Relaxed structures from a DFT study of an adatom of Hf on free-standing monolayer 2H-MoSe2

They can include metastable forms and reference structures, such as a clean host or a free molecule. Learned potentials proposed many of the starting structures, and made any amorphous part.

A slab (HfMo36Se72, charge +1, net moment 3 μB), relaxed in r2SCAN+rVV10:
109
Lattice="19.822 0 0 -9.911 17.1663 0 0 0 19" pbc="T T F"
Se 9.911 1.909 6.948
Se 8.26 4.769 6.947
Se 11.562 4.769 6.947
Se 6.609 7.628 6.949
Se 9.911 7.628 6.947
Se 13.214 7.628 6.949
Se 0 1.897 7.012
Se 3.307 1.909 6.97
Se 6.607 1.91 6.956
Se 13.216 1.91 6.956
Se 16.516 1.909 6.971
Se -1.654 4.761 6.969
Se 1.655 4.761 6.969
Se 4.958 4.766 6.956
Se 14.865 4.766 6.957
Se -3.304 7.627 6.952
Se 0 7.62 6.958
Se 3.305 7.627 6.952
Se -4.957 10.49 6.952
Se -1.653 10.489 6.951
Se 1.653 10.489 6.951
Se 4.958 10.49 6.952
Se 8.262 10.489 6.956
Se 11.561 10.489 6.956
Se 9.911 13.348 6.97
Se -6.614 13.352 6.968
Se -3.31 13.355 6.957
Se 0 13.352 6.951
Se 3.311 13.355 6.958
Se 6.615 13.352 6.968
Se -8.268 16.217 7.011
Se -4.96 16.218 6.967
Se -1.652 16.214 6.951
Se 1.653 16.214 6.951
Se 4.96 16.218 6.968
Se 8.268 16.217 7.011
Mo 3.321 0.019 8.641
Mo 6.615 0.003 8.615
Mo 9.911 0.002 8.607
Mo 13.208 0.003 8.616
Mo 16.501 0.019 8.641
Mo 1.678 2.865 8.641
Mo 4.963 2.865 8.623
Mo 8.262 2.864 8.608
Mo 11.56 2.864 8.608
Mo 14.859 2.865 8.623
Mo 18.145 2.865 8.642
Mo 0 5.717 8.625
Mo 3.311 5.726 8.616
Mo 6.612 5.723 8.608
Mo 9.911 5.722 8.605
Mo 13.211 5.723 8.609
Mo 16.512 5.726 8.617
Mo -1.653 8.582 8.611
Mo 1.654 8.582 8.611
Mo 4.958 8.581 8.608
Mo 8.261 8.578 8.609
Mo 11.562 8.578 8.609
Mo 14.865 8.581 8.608
Mo -3.305 11.443 8.61
Mo 0 11.444 8.608
Mo 3.306 11.443 8.61
Mo 6.608 11.436 8.616
Mo 9.911 11.435 8.623
Mo 13.215 11.436 8.616
Mo -4.959 14.307 8.623
Mo -1.651 14.307 8.609
Mo 1.652 14.307 8.61
Mo 4.96 14.307 8.624
Mo 8.268 14.28 8.641
Mo 11.555 14.28 8.641
Mo 0 -0.001 8.677
Se 3.332 1.923 10.303
Se 6.623 1.912 10.273
Se 9.911 1.909 10.266
Se 13.2 1.912 10.274
Se 16.491 1.923 10.304
Se 0.001 1.962 10.321
Se -1.665 4.791 10.285
Se 1.666 4.791 10.285
Se 4.968 4.778 10.274
Se 8.264 4.77 10.266
Se 11.559 4.77 10.266
Se 14.855 4.778 10.274
Se -3.307 7.636 10.27
Se 0 7.635 10.272
Se 3.308 7.636 10.27
Se 6.61 7.628 10.267
Se 9.911 7.624 10.266
Se 13.213 7.628 10.267
Se -4.951 10.483 10.27
Se -1.651 10.491 10.267
Se 1.651 10.491 10.267
Se 4.952 10.483 10.27
Se 8.257 10.475 10.274
Se 11.566 10.475 10.274
Se -6.593 13.327 10.284
Se -3.298 13.348 10.27
Se 3.299 13.348 10.271
Se 6.594 13.327 10.284
Se 9.912 13.32 10.303
Se 0 13.35 10.266
Se -8.21 16.184 10.319
Se -4.928 16.212 10.284
Se -1.644 16.212 10.269
Se 1.644 16.212 10.269
Se 4.928 16.212 10.284
Se 8.211 16.184 10.32
Hf -9.91 17.164 12.053

A slab (HfMo36Se72, charge +1, net moment 1 μB), relaxed in r2SCAN+rVV10:
109
Lattice="19.822 0 0 -9.911 17.1663 0 0 0 19" pbc="T T F"
Se 6.629 1.917 7.24
Se 4.975 4.782 7.241
Se 3.307 7.641 7.244
Se -1.64 16.208 7.242
Se 3.318 1.916 7.266
Se 9.944 1.919 7.262
Se 13.258 1.917 7.345
Se 1.647 4.773 7.282
Se 8.289 4.786 7.25
Se 11.589 4.775 7.298
Se -3.318 7.608 7.317
Se -0.018 7.611 7.283
Se 9.93 7.649 7.299
Se 13.213 7.629 7.321
Se 6.634 7.652 7.264
Se -4.981 10.488 7.317
Se -1.67 10.479 7.278
Se 1.65 10.491 7.263
Se 4.969 10.507 7.284
Se 8.289 10.522 7.348
Se -3.328 13.344 7.282
Se 0 13.348 7.262
Se 3.328 13.364 7.313
Se -4.953 16.205 7.281
Se 1.673 16.214 7.282
Se -0.02 1.93 7.4
Se -1.674 4.723 7.371
Se 14.88 4.731 7.363
Se 11.538 10.52 7.364
Se -6.657 13.353 7.371
Se -8.249 16.183 7.4
Se 16.54 1.819 7.505
Se 6.653 13.395 7.46
Se 9.846 13.413 7.507
Se 5.016 16.229 7.459
Se 8.299 16.235 7.702
Mo 6.637 0.009 8.903
Mo 9.906 0.002 8.913
Mo 4.984 2.877 8.908
Mo 8.275 2.872 8.902
Mo 3.327 5.742 8.905
Mo 6.626 5.73 8.903
Mo 9.92 5.727 8.939
Mo -1.655 8.581 8.949
Mo 1.652 8.578 8.916
Mo 4.955 8.577 8.916
Mo -3.307 11.442 8.948
Mo -0.009 11.438 8.921
Mo 3.29 11.433 8.941
Mo -1.655 14.307 8.915
Mo 1.636 14.298 8.94
Mo 3.361 0.049 8.953
Mo 13.166 0.009 8.997
Mo 1.723 2.884 8.953
Mo 11.565 2.869 8.958
Mo 0.005 5.724 8.967
Mo 13.216 5.723 8.984
Mo 16.513 5.728 9.009
Mo 8.268 8.58 8.96
Mo 11.564 8.583 8.985
Mo 14.865 8.582 8.976
Mo -6.604 11.435 9.009
Mo 6.592 11.397 8.999
Mo -4.95 14.307 8.966
Mo 0.178 0.102 9.118
Mo -1.659 2.88 9.1
Mo 14.862 2.857 9.067
Mo 9.906 11.442 9.069
Mo -8.245 14.288 9.101
Mo 4.908 14.277 9.06
Mo 8.203 14.275 9.263
Mo 6.553 17.131 9.262
Se 6.637 1.921 10.558
Se 9.892 1.907 10.579
Se 3.384 1.953 10.613
Se 1.714 4.818 10.592
Se 4.983 4.786 10.559
Se 8.259 4.767 10.572
Se 11.544 4.772 10.619
Se 0.015 7.647 10.6
Se 3.309 7.631 10.571
Se 6.598 7.612 10.581
Se 9.905 7.61 10.62
Se 13.216 7.629 10.639
Se -3.296 7.656 10.636
Se 4.908 10.433 10.61
Se -4.928 10.483 10.637
Se -1.645 10.494 10.597
Se 1.632 10.474 10.581
Se -0.024 13.342 10.58
Se 3.218 13.302 10.642
Se -3.28 13.355 10.599
Se -4.88 16.24 10.591
Se -1.647 16.216 10.569
Se 1.579 16.2 10.608
Se 13.156 1.916 10.667
Se -1.644 4.847 10.681
Se 14.849 4.801 10.677
Se 8.238 10.435 10.67
Se 11.584 10.458 10.678
Se 6.467 13.175 10.735
Se -6.533 13.318 10.681
Se 4.732 16.179 10.734
Se 16.492 1.958 10.796
Se 0.081 2.112 10.768
Se 9.943 13.304 10.798
Se -8.039 16.18 10.767
Se 7.532 15.793 11.359
Hf 9.591 16.98 11.76

A slab (HfMo36Se72, charge +1, net moment 3 μB), relaxed in r2SCAN+rVV10:
109
Lattice="19.822 0 0 -9.911 17.1663 0 0 0 19" pbc="T T F"
Se 6.606 1.9 7.11
Se 9.913 1.9 7.11
Se 4.951 4.765 7.107
Se 8.259 4.765 7.089
Se 11.568 4.766 7.106
Se -3.296 7.608 7.15
Se 3.297 7.631 7.111
Se 6.605 7.631 7.09
Se 9.914 7.631 7.089
Se 13.222 7.632 7.11
Se -4.953 10.492 7.124
Se -1.651 10.484 7.132
Se 1.65 10.492 7.124
Se 4.951 10.496 7.111
Se 8.26 10.497 7.107
Se 11.568 10.496 7.111
Se -3.309 13.355 7.132
Se 0.006 13.355 7.132
Se -1.652 16.21 7.124
Se 1.675 16.217 7.15
Se 3.299 1.897 7.156
Se 13.22 1.897 7.154
Se -1.651 4.708 7.246
Se 1.642 4.769 7.155
Se 14.878 4.769 7.155
Se -0.007 7.608 7.15
Se -6.622 13.369 7.151
Se 3.319 13.368 7.15
Se 6.602 13.36 7.157
Se 9.917 13.361 7.157
Se -8.311 16.243 7.247
Se -4.978 16.217 7.151
Se 5.009 16.243 7.246
Se -0.019 1.896 7.309
Se 16.538 1.896 7.308
Se 8.26 16.234 7.309
Mo 6.613 5.725 8.749
Mo 9.907 5.725 8.749
Mo 8.26 8.578 8.75
Mo 3.314 0.005 8.843
Mo 6.611 0.002 8.784
Mo 9.908 0.002 8.783
Mo 13.204 0.006 8.842
Mo 1.716 2.898 8.835
Mo 4.975 2.867 8.78
Mo 8.26 2.864 8.758
Mo 11.544 2.867 8.779
Mo 14.803 2.897 8.834
Mo 0.011 5.728 8.842
Mo 3.319 5.736 8.78
Mo 13.201 5.736 8.779
Mo 16.509 5.728 8.842
Mo -1.651 8.584 8.801
Mo 1.656 8.585 8.784
Mo 4.959 8.582 8.759
Mo 11.561 8.582 8.758
Mo 14.864 8.585 8.783
Mo -3.303 11.444 8.786
Mo 0.001 11.444 8.786
Mo 3.304 11.44 8.784
Mo 6.604 11.425 8.781
Mo 9.916 11.425 8.781
Mo 13.215 11.44 8.784
Mo 8.259 14.232 8.837
Mo -4.954 14.305 8.802
Mo -1.651 14.306 8.785
Mo 1.652 14.305 8.801
Mo 4.955 14.293 8.843
Mo 11.564 14.293 8.844
Mo 16.525 0.004 8.979
Mo 19.816 0.003 8.98
Mo 18.17 2.854 8.979
Se 6.63 1.916 10.432
Se 9.89 1.916 10.431
Se 4.984 4.784 10.426
Se 8.26 4.776 10.409
Se 11.536 4.784 10.425
Se 3.323 7.643 10.432
Se 6.614 7.625 10.41
Se 9.905 7.625 10.409
Se 13.197 7.643 10.432
Se -4.956 10.489 10.442
Se -1.651 10.499 10.448
Se 1.653 10.49 10.442
Se 4.953 10.467 10.433
Se 8.26 10.458 10.427
Se 11.566 10.467 10.433
Se -3.296 13.347 10.448
Se -0.007 13.347 10.448
Se -1.651 16.214 10.441
Se 3.383 1.926 10.483
Se 13.136 1.925 10.482
Se -1.651 4.842 10.536
Se 1.707 4.828 10.483
Se 14.812 4.827 10.482
Se -3.315 7.66 10.466
Se 0.012 7.661 10.467
Se -6.585 13.326 10.468
Se 3.283 13.326 10.467
Se 6.583 13.274 10.484
Se 9.935 13.274 10.484
Se -8.195 16.176 10.538
Se -4.922 16.207 10.467
Se 1.619 16.207 10.466
Se 4.892 16.176 10.537
Se 0.187 2.015 10.66
Se 16.332 2.015 10.661
Se 8.26 15.999 10.66
Hf 18.171 0.954 11.911

A slab (HfMo36Se72, charge +2, net moment 2 μB), relaxed in HSE06:
109
Lattice="19.6876 0 0 -9.8438 17.05 0 0 0 19" pbc="T T F"
Se 3.286 1.896 7.038
Se 6.562 1.898 7.016
Se 9.845 1.898 7.003
Se 13.128 1.898 7.016
Se 16.403 1.896 7.038
Se -1.645 4.728 7.031
Se 1.647 4.728 7.031
Se 4.926 4.732 7.016
Se 8.205 4.736 7.001
Se 11.484 4.736 7.001
Se 14.764 4.732 7.016
Se -3.283 7.574 7.005
Se 0.001 7.567 7.012
Se 3.285 7.574 7.005
Se 6.567 7.575 7.002
Se 9.845 7.576 7.001
Se 13.123 7.575 7.003
Se -4.925 10.418 7.005
Se -1.642 10.418 7.002
Se 1.644 10.418 7.002
Se 4.927 10.418 7.005
Se 8.209 10.418 7.016
Se 11.48 10.418 7.016
Se -6.571 13.26 7.031
Se -3.29 13.266 7.012
Se 0.001 13.263 7.002
Se 3.291 13.266 7.012
Se 6.573 13.26 7.031
Se 9.845 13.256 7.038
Se -4.925 16.111 7.031
Se -1.641 16.106 7.005
Se 1.643 16.106 7.005
Se 4.927 16.111 7.031
Se 0.001 1.893 7.079
Se -8.203 16.103 7.079
Se 8.205 16.103 7.079
Mo 0.001 -0.001 8.724
Mo 3.304 0.02 8.707
Mo 6.573 0.004 8.669
Mo 9.845 0.003 8.656
Mo 13.116 0.004 8.669
Mo 16.385 0.02 8.707
Mo 4.931 2.846 8.682
Mo 8.208 2.846 8.658
Mo 11.481 2.846 8.658
Mo 14.758 2.846 8.683
Mo 1.67 2.85 8.707
Mo 18.019 2.85 8.707
Mo 0.001 5.678 8.677
Mo 3.291 5.689 8.669
Mo 6.569 5.684 8.658
Mo 9.845 5.683 8.653
Mo 13.12 5.684 8.658
Mo 16.399 5.689 8.669
Mo -1.642 8.523 8.656
Mo 1.644 8.523 8.656
Mo 4.926 8.523 8.655
Mo 8.206 8.519 8.658
Mo 11.483 8.519 8.658
Mo 14.763 8.523 8.655
Mo -3.283 11.365 8.656
Mo 0.001 11.366 8.651
Mo 3.284 11.365 8.656
Mo 6.562 11.356 8.669
Mo 9.845 11.357 8.682
Mo 13.127 11.356 8.669
Mo -4.925 14.21 8.677
Mo -1.64 14.21 8.656
Mo 1.641 14.21 8.656
Mo 4.927 14.21 8.677
Mo 8.21 14.179 8.707
Mo 11.479 14.179 8.707
Se 6.586 1.899 10.321
Se 9.845 1.896 10.309
Se 13.103 1.899 10.321
Se 8.21 4.739 10.309
Se 11.479 4.739 10.309
Se -1.658 4.772 10.333
Se 1.66 4.772 10.333
Se 4.939 4.752 10.321
Se 14.751 4.752 10.321
Se -3.285 7.589 10.312
Se 0.001 7.588 10.312
Se 3.287 7.589 10.312
Se 6.565 7.576 10.309
Se 9.845 7.57 10.309
Se 13.124 7.576 10.309
Se -4.913 10.409 10.312
Se -1.638 10.42 10.305
Se 1.639 10.42 10.305
Se 4.915 10.409 10.312
Se 8.197 10.397 10.321
Se 11.492 10.397 10.321
Se -6.539 13.226 10.333
Se 6.541 13.226 10.333
Se -3.271 13.255 10.312
Se 0.001 13.258 10.305
Se 3.273 13.255 10.313
Se -4.88 16.1 10.333
Se -1.627 16.101 10.312
Se 1.629 16.101 10.312
Se 4.882 16.1 10.334
Se 3.315 1.913 10.354
Se 16.374 1.913 10.355
Se 0.001 1.957 10.352
Se 9.845 13.222 10.355
Se -8.148 16.071 10.352
Se 8.15 16.071 10.352
Hf 0.001 0 11.999

A slab (HfMo36Se72, charge +1, net moment 3 μB), relaxed in HSE06:
109
Lattice="19.6876 0 0 -9.8438 17.05 0 0 0 19" pbc="T T F"
Se 6.561 1.896 6.949
Se 9.844 1.895 6.939
Se 13.128 1.896 6.949
Se 4.923 4.733 6.949
Se 8.204 4.736 6.937
Se 11.485 4.736 6.937
Se 14.765 4.733 6.949
Se -3.282 7.575 6.943
Se 0 7.568 6.949
Se 3.282 7.575 6.943
Se 6.564 7.577 6.939
Se 9.844 7.577 6.937
Se 13.124 7.577 6.939
Se -4.924 10.419 6.943
Se -1.642 10.418 6.942
Se 1.642 10.418 6.942
Se 4.925 10.419 6.943
Se 8.206 10.42 6.949
Se 11.482 10.42 6.949
Se -3.289 13.265 6.95
Se 0 13.262 6.942
Se 3.29 13.265 6.95
Se -1.642 16.104 6.943
Se 1.643 16.104 6.943
Se 0 1.88 7.011
Se 3.283 1.894 6.966
Se 16.406 1.894 6.966
Se -1.642 4.727 6.963
Se 1.643 4.727 6.963
Se -6.571 13.263 6.963
Se 6.572 13.263 6.963
Se 9.844 13.26 6.966
Se -8.215 16.109 7.011
Se -4.928 16.108 6.963
Se 4.929 16.108 6.963
Se 8.216 16.109 7.011
Mo 3.297 0.02 8.631
Mo 6.57 0.003 8.602
Mo 9.844 0.001 8.592
Mo 13.119 0.003 8.601
Mo 16.392 0.02 8.631
Mo 1.666 2.844 8.631
Mo 4.928 2.845 8.61
Mo 8.206 2.844 8.592
Mo 11.482 2.844 8.592
Mo 14.76 2.845 8.61
Mo 18.022 2.844 8.631
Mo 0 5.679 8.61
Mo 3.288 5.687 8.601
Mo 6.567 5.684 8.592
Mo 9.844 5.683 8.588
Mo 13.121 5.684 8.592
Mo 16.401 5.687 8.601
Mo -1.642 8.524 8.594
Mo 1.642 8.524 8.594
Mo 4.924 8.524 8.592
Mo 8.205 8.521 8.592
Mo 11.484 8.521 8.592
Mo 14.764 8.524 8.592
Mo -3.282 11.365 8.594
Mo 0 11.366 8.591
Mo 3.283 11.365 8.594
Mo 6.562 11.359 8.601
Mo 9.844 11.359 8.61
Mo 13.126 11.359 8.601
Mo -4.925 14.21 8.611
Mo -1.64 14.21 8.594
Mo 1.641 14.21 8.594
Mo 4.926 14.21 8.611
Mo 8.214 14.184 8.631
Mo 11.475 14.185 8.631
Mo 0 -0.001 8.676
Se 9.844 1.896 10.243
Se 8.208 4.738 10.242
Se 11.48 4.738 10.242
Se -3.285 7.585 10.247
Se 0 7.585 10.249
Se 3.286 7.585 10.247
Se 6.565 7.576 10.243
Se 9.844 7.572 10.242
Se 13.123 7.576 10.242
Se -4.917 10.412 10.247
Se -1.639 10.419 10.243
Se 1.64 10.42 10.243
Se 4.918 10.412 10.247
Se -3.275 13.257 10.249
Se 0 13.259 10.243
Se 3.275 13.257 10.249
Se -1.632 16.102 10.247
Se 1.632 16.102 10.247
Se 3.309 1.91 10.286
Se 6.579 1.899 10.252
Se 13.11 1.899 10.251
Se 16.379 1.91 10.286
Se 0 1.952 10.303
Se 4.934 4.747 10.251
Se 14.754 4.747 10.251
Se -1.655 4.76 10.264
Se 1.655 4.76 10.264
Se 8.2 10.403 10.251
Se 11.488 10.403 10.251
Se -6.548 13.235 10.264
Se 6.549 13.236 10.264
Se 9.844 13.228 10.286
Se -8.153 16.073 10.304
Se -4.893 16.102 10.264
Se 4.894 16.102 10.264
Se 8.153 16.073 10.303
Hf 0 0 12.063

A slab (HfMo36Se72, charge +1, net moment 1 μB), relaxed in HSE06:
109
Lattice="19.6876 0 0 -9.8438 17.05 0 0 0 19" pbc="T T F"
Se 6.583 1.902 7.234
Se 4.939 4.749 7.234
Se 8.231 4.752 7.242
Se 3.282 7.589 7.236
Se -1.63 16.097 7.236
Se 3.294 1.902 7.26
Se 9.875 1.904 7.255
Se 13.167 1.904 7.336
Se 1.635 4.74 7.275
Se 11.509 4.742 7.288
Se -3.296 7.556 7.308
Se -0.019 7.559 7.276
Se 6.587 7.599 7.255
Se 9.861 7.596 7.288
Se 13.124 7.577 7.311
Se -4.948 10.417 7.308
Se -1.66 10.408 7.271
Se 1.636 10.42 7.257
Se 4.932 10.435 7.275
Se 8.232 10.45 7.336
Se -3.307 13.254 7.276
Se -0.001 13.257 7.257
Se 3.304 13.274 7.306
Se -4.921 16.096 7.275
Se 1.66 16.103 7.275
Se -0.02 1.911 7.396
Se -1.664 4.689 7.363
Se 14.779 4.699 7.353
Se 11.459 10.449 7.353
Se -6.615 13.264 7.362
Se -8.199 16.076 7.396
Se 16.427 1.805 7.498
Se 6.609 13.306 7.453
Se 9.777 13.323 7.498
Se 4.984 16.12 7.453
Se 8.238 16.123 7.685
Mo 3.337 0.049 8.941
Mo 6.591 0.008 8.89
Mo 9.837 0 8.9
Mo 11.486 2.849 8.942
Mo 1.711 2.865 8.941
Mo 4.949 2.857 8.894
Mo 8.218 2.852 8.888
Mo 3.302 5.703 8.891
Mo 6.579 5.69 8.888
Mo 9.852 5.687 8.922
Mo -1.645 8.522 8.934
Mo 1.639 8.52 8.902
Mo 4.919 8.518 8.9
Mo 8.21 8.522 8.942
Mo -3.285 11.364 8.934
Mo -0.01 11.36 8.908
Mo 3.266 11.355 8.927
Mo -1.646 14.209 8.902
Mo 1.624 14.2 8.927
Mo 13.076 0.009 8.981
Mo 0.003 5.685 8.952
Mo 13.125 5.684 8.967
Mo 16.401 5.689 8.992
Mo 11.485 8.524 8.967
Mo 14.764 8.523 8.959
Mo 6.546 11.319 8.981
Mo 13.128 11.358 8.992
Mo -4.919 14.21 8.952
Mo 4.873 14.18 9.045
Mo 0.164 0.094 9.11
Mo 14.76 2.838 9.05
Mo -1.649 2.86 9.086
Mo 9.838 11.363 9.05
Mo -8.191 14.191 9.086
Mo 8.147 14.18 9.249
Mo 6.51 17.015 9.249
Se 6.592 1.907 10.538
Se 8.201 4.735 10.55
Se 4.948 4.754 10.538
Se 3.285 7.579 10.55
Se -1.637 16.105 10.55
Se 3.361 1.94 10.592
Se 9.824 1.894 10.557
Se 13.065 1.902 10.644
Se 11.465 4.74 10.595
Se 1.701 4.787 10.571
Se -3.276 7.604 10.614
Se 0.014 7.595 10.578
Se 6.552 7.561 10.557
Se 9.837 7.559 10.595
Se 13.125 7.578 10.615
Se -4.896 10.411 10.613
Se -1.635 10.422 10.576
Se 1.62 10.402 10.56
Se 4.874 10.362 10.586
Se 8.18 10.363 10.644
Se 3.195 13.211 10.621
Se -3.259 13.264 10.578
Se -0.025 13.251 10.56
Se -4.848 16.129 10.571
Se 1.568 16.09 10.586
Se 0.085 2.098 10.738
Se -1.634 4.815 10.659
Se 14.747 4.77 10.653
Se 11.505 10.386 10.653
Se 6.421 13.083 10.711
Se -6.491 13.227 10.658
Se -7.984 16.074 10.738
Se 4.697 16.069 10.71
Se 16.378 1.95 10.773
Se 9.878 13.208 10.773
Se 7.465 15.677 11.342
Hf 9.518 16.861 11.766

A slab (HfMo36Se72, charge +1, net moment 3 μB), relaxed in HSE06:
109
Lattice="19.6876 0 0 -9.8438 17.05 0 0 0 19" pbc="T T F"
Se 6.56 1.886 7.112
Se 9.847 1.886 7.112
Se 4.915 4.732 7.108
Se 8.203 4.732 7.089
Se 11.491 4.732 7.108
Se 3.273 7.58 7.112
Se 6.559 7.58 7.089
Se 9.847 7.58 7.089
Se 13.134 7.58 7.112
Se -4.919 10.421 7.128
Se -1.641 10.412 7.136
Se 1.638 10.421 7.127
Se 4.916 10.426 7.113
Se 8.203 10.427 7.108
Se 11.491 10.426 7.112
Se -3.288 13.265 7.136
Se 0.006 13.265 7.136
Se -1.641 16.099 7.127
Se 3.275 1.882 7.161
Se 13.132 1.882 7.161
Se 1.626 4.737 7.161
Se 14.78 4.737 7.161
Se -3.273 7.555 7.156
Se -0.008 7.555 7.156
Se -6.578 13.28 7.156
Se 3.297 13.279 7.156
Se 6.555 13.273 7.161
Se 9.851 13.273 7.162
Se -4.946 16.107 7.156
Se 1.664 16.107 7.156
Se -0.025 1.88 7.324
Se 16.432 1.88 7.324
Se -1.64 4.67 7.261
Se -8.26 16.135 7.261
Se 4.979 16.135 7.261
Se 8.203 16.131 7.323
Mo 6.567 5.686 8.741
Mo 9.839 5.686 8.741
Mo 8.203 8.52 8.742
Mo 3.293 0.004 8.844
Mo 6.566 0.002 8.78
Mo 9.841 0.001 8.78
Mo 13.113 0.004 8.844
Mo 4.941 2.846 8.775
Mo 8.203 2.844 8.752
Mo 11.466 2.847 8.775
Mo 1.703 2.878 8.834
Mo 14.703 2.878 8.833
Mo 0.009 5.691 8.844
Mo 3.295 5.697 8.775
Mo 13.111 5.697 8.775
Mo 16.397 5.691 8.844
Mo -1.641 8.526 8.8
Mo 1.644 8.527 8.78
Mo 4.924 8.524 8.752
Mo 11.483 8.524 8.752
Mo 14.763 8.527 8.78
Mo 6.558 11.348 8.775
Mo 9.849 11.347 8.775
Mo -3.281 11.366 8.782
Mo 0 11.366 8.782
Mo 3.281 11.363 8.78
Mo 13.125 11.363 8.78
Mo 8.203 14.136 8.835
Mo -4.921 14.207 8.8
Mo -1.641 14.208 8.782
Mo 1.64 14.208 8.8
Mo 4.92 14.196 8.844
Mo 11.486 14.196 8.844
Mo 16.414 0.004 8.995
Mo 19.681 0.004 8.995
Mo 18.047 2.834 8.996
Se 6.585 1.904 10.42
Se 9.821 1.904 10.419
Se 8.203 4.744 10.394
Se 4.951 4.753 10.412
Se 11.456 4.753 10.412
Se 3.301 7.592 10.42
Se 6.57 7.573 10.394
Se 9.837 7.574 10.394
Se 13.105 7.592 10.42
Se -4.923 10.419 10.431
Se -1.641 10.429 10.439
Se 1.642 10.418 10.431
Se 4.919 10.395 10.419
Se 8.203 10.386 10.412
Se 11.487 10.395 10.42
Se -3.273 13.256 10.439
Se -0.008 13.256 10.438
Se -1.641 16.104 10.431
Se 3.363 1.915 10.474
Se 13.043 1.915 10.474
Se -1.641 4.818 10.536
Se 1.699 4.797 10.474
Se 14.707 4.796 10.474
Se -3.294 7.612 10.459
Se 0.013 7.612 10.458
Se -6.539 13.233 10.458
Se 3.258 13.233 10.458
Se 6.539 13.18 10.474
Se 9.867 13.18 10.474
Se -8.132 16.062 10.536
Se -4.886 16.097 10.458
Se 1.605 16.097 10.458
Se 4.851 16.062 10.535
Se 0.194 2.007 10.665
Se 16.211 2.007 10.666
Se 8.203 15.878 10.663
Hf 18.047 0.947 11.911

A slab (HfMo36Se72, net moment 2 μB), relaxed in HSE06:
109
Lattice="19.6876 0 0 -9.8438 17.05 0 0 0 19" pbc="T T F"
Se 3.283 1.895 7.303
Se 6.576 1.899 7.263
Se 9.872 1.903 7.28
Se 4.933 4.745 7.263
Se 8.227 4.75 7.27
Se 11.508 4.742 7.312
Se 1.634 4.754 7.3
Se -3.292 7.563 7.331
Se -0.016 7.568 7.302
Se 3.283 7.596 7.263
Se 6.584 7.598 7.281
Se 9.861 7.595 7.312
Se 13.126 7.578 7.333
Se -4.94 10.417 7.331
Se -1.653 10.412 7.296
Se 1.64 10.425 7.282
Se 4.934 10.439 7.299
Se -3.297 13.251 7.301
Se 0.005 13.258 7.282
Se 3.309 13.277 7.331
Se -4.909 16.088 7.3
Se -1.624 16.095 7.262
Se 1.663 16.103 7.298
Se -0.03 1.946 7.41
Se 13.165 1.903 7.358
Se -1.663 4.704 7.386
Se 14.779 4.706 7.373
Se 8.231 10.449 7.358
Se 11.465 10.446 7.373
Se -6.601 13.257 7.386
Se -8.173 16.05 7.409
Se 16.429 1.819 7.514
Se 6.609 13.306 7.463
Se 9.79 13.318 7.514
Se 4.985 16.12 7.463
Se 8.288 16.152 7.748
Mo 6.599 0.002 8.917
Mo 9.842 -0.001 8.925
Mo 8.215 2.849 8.914
Mo 4.945 2.855 8.923
Mo 3.301 5.713 8.917
Mo 6.575 5.69 8.915
Mo 9.85 5.687 8.946
Mo 1.641 8.528 8.928
Mo 4.92 8.524 8.925
Mo -0.005 11.364 8.934
Mo -1.637 14.207 8.928
Mo 3.351 0.014 8.972
Mo 13.081 0.005 9.002
Mo 11.484 2.849 8.964
Mo 1.688 2.895 8.972
Mo -3.288 5.699 9.015
Mo 0.003 5.7 8.979
Mo 13.125 5.686 8.988
Mo -4.921 8.525 8.982
Mo -1.642 8.529 8.959
Mo 8.209 8.521 8.964
Mo 11.487 8.523 8.988
Mo 6.545 11.326 9.002
Mo -6.552 11.353 9.015
Mo -3.278 11.363 8.959
Mo 3.27 11.359 8.951
Mo -4.906 14.202 8.979
Mo 1.628 14.202 8.951
Mo 0.274 0.157 9.119
Mo 14.757 2.844 9.068
Mo -1.662 2.883 9.108
Mo 9.842 11.358 9.068
Mo -8.177 14.169 9.108
Mo 4.882 14.185 9.066
Mo 8.154 14.155 9.249
Mo 6.491 17.034 9.248
Se 3.347 1.932 10.609
Se 6.587 1.904 10.563
Se 9.825 1.893 10.58
Se 8.2 4.734 10.573
Se 11.466 4.739 10.615
Se 1.7 4.805 10.602
Se 4.942 4.752 10.563
Se -3.274 7.609 10.637
Se 0.015 7.605 10.605
Se 3.287 7.588 10.576
Se 6.552 7.562 10.58
Se 9.837 7.56 10.615
Se 13.127 7.578 10.635
Se -4.891 10.41 10.637
Se -1.63 10.426 10.602
Se 1.626 10.409 10.586
Se 4.88 10.37 10.61
Se 3.205 13.217 10.642
Se -3.25 13.26 10.605
Se -0.017 13.253 10.586
Se -4.832 16.119 10.602
Se -1.628 16.103 10.575
Se 1.576 16.091 10.609
Se 13.067 1.902 10.661
Se -1.638 4.829 10.685
Se 14.746 4.773 10.672
Se 8.181 10.365 10.662
Se 11.507 10.384 10.673
Se 6.433 13.095 10.734
Se -6.48 13.217 10.685
Se 4.713 16.074 10.734
Se 16.369 1.951 10.788
Se 0.068 2.151 10.805
Se 9.875 13.201 10.788
Se -7.945 16.033 10.804
Se 7.51 15.703 11.337
Hf 9.562 16.886 11.738
